Relaxed crystal structures

TiIn (P4/mmm), relaxed in r2SCAN:
{"group": "P4/mmm", "cell": {"a": 2.98, "c": 4.264}, "sites": [["Ti", "1a", 0, 0, 0], ["In", "1d", 0.5, 0.5, 0.5]]}

Ti3In (Pm-3m), relaxed in r2SCAN:
{"group": "Pm-3m", "cell": {"a": 4.213}, "sites": [["In", "1a", 0, 0, 0], ["Ti", "3c", 0, 0.5, 0.5]]}

Ti3In (I4/mmm), relaxed in r2SCAN:
{"group": "I4/mmm", "cell": {"a": 4.071, "c": 8.799}, "sites": [["In", "2a", 0, 0, 0], ["Ti", "2b", 0, 0, 0.5], ["Ti", "4d", 0, 0.5, 0.25]]}

Ti3In (Pm-3n), relaxed in r2SCAN:
{"group": "Pm-3n", "cell": {"a": 5.248}, "sites": [["In", "2a", 0, 0, 0], ["Ti", "6c", 0.25, 0, 0.5]]}

Ti2In (P-3m1), relaxed in r2SCAN:
{"group": "P-3m1", "cell": {"a": 4.735, "c": 5.767}, "sites": [["Ti", "1a", 0, 0, 0], ["Ti", "1b", 0, 0, 0.5], ["Ti", "2d", "1/3", "2/3", 0.7133], ["In", "2d", "1/3", "2/3", 0.2202]]}

Ti7In (P-6m2), relaxed in r2SCAN:
{"group": "P-6m2", "cell": {"a": 5.894, "c": 4.713}, "sites": [["In", "1c", "1/3", "2/3", 0], ["Ti", "3j", 0.8309, 0.1691, 0], ["Ti", "1f", "2/3", "1/3", 0.5], ["Ti", "3k", 0.164, 0.836, 0.5]]}

TiIn2 (Pbam), relaxed in r2SCAN:
{"group": "Pbam", "cell": {"a": 7.876, "b": 10.294, "c": 3.073}, "sites": [["Ti", "4h", 0.3953, 0.1526, 0.5], ["In", "4g", 0.2939, 0.9126, 0], ["In", "4g", 0.073, 0.1454, 0]]}

TiInSn (Pbam), no spin, relaxed in r2SCAN:
{"group": "Pbam", "cell": {"a": 9.103, "b": 9.801, "c": 2.977}, "sites": [["Ti", "4h", 0.3024, 0.2045, 0.5], ["In", "4g", 0.3307, 0.9446, 0], ["Sn", "4g", 0.0304, 0.1556, 0]]}

Ti5In3 (P4/mmm), relaxed in r2SCAN:
{"group": "P4/mmm", "cell": {"a": 4.158, "c": 8.68}, "sites": [["In", "1a", 0, 0, 0], ["In", "1c", 0.5, 0.5, 0], ["Ti", "4i", 0, 0.5, 0.256], ["In", "1b", 0, 0, 0.5], ["Ti", "1d", 0.5, 0.5, 0.5]]}

Ti3In (Pmmn), relaxed in r2SCAN:
{"group": "Pmmn", "origin": 2, "cell": {"a": 5.74, "b": 4.776, "c": 5.316}, "sites": [["In", "2a", 0.25, 0.25, 0.347], ["Ti", "2b", 0.25, 0.75, 0.6548], ["Ti", "4f", -0.001, 0.25, 0.8597]]}
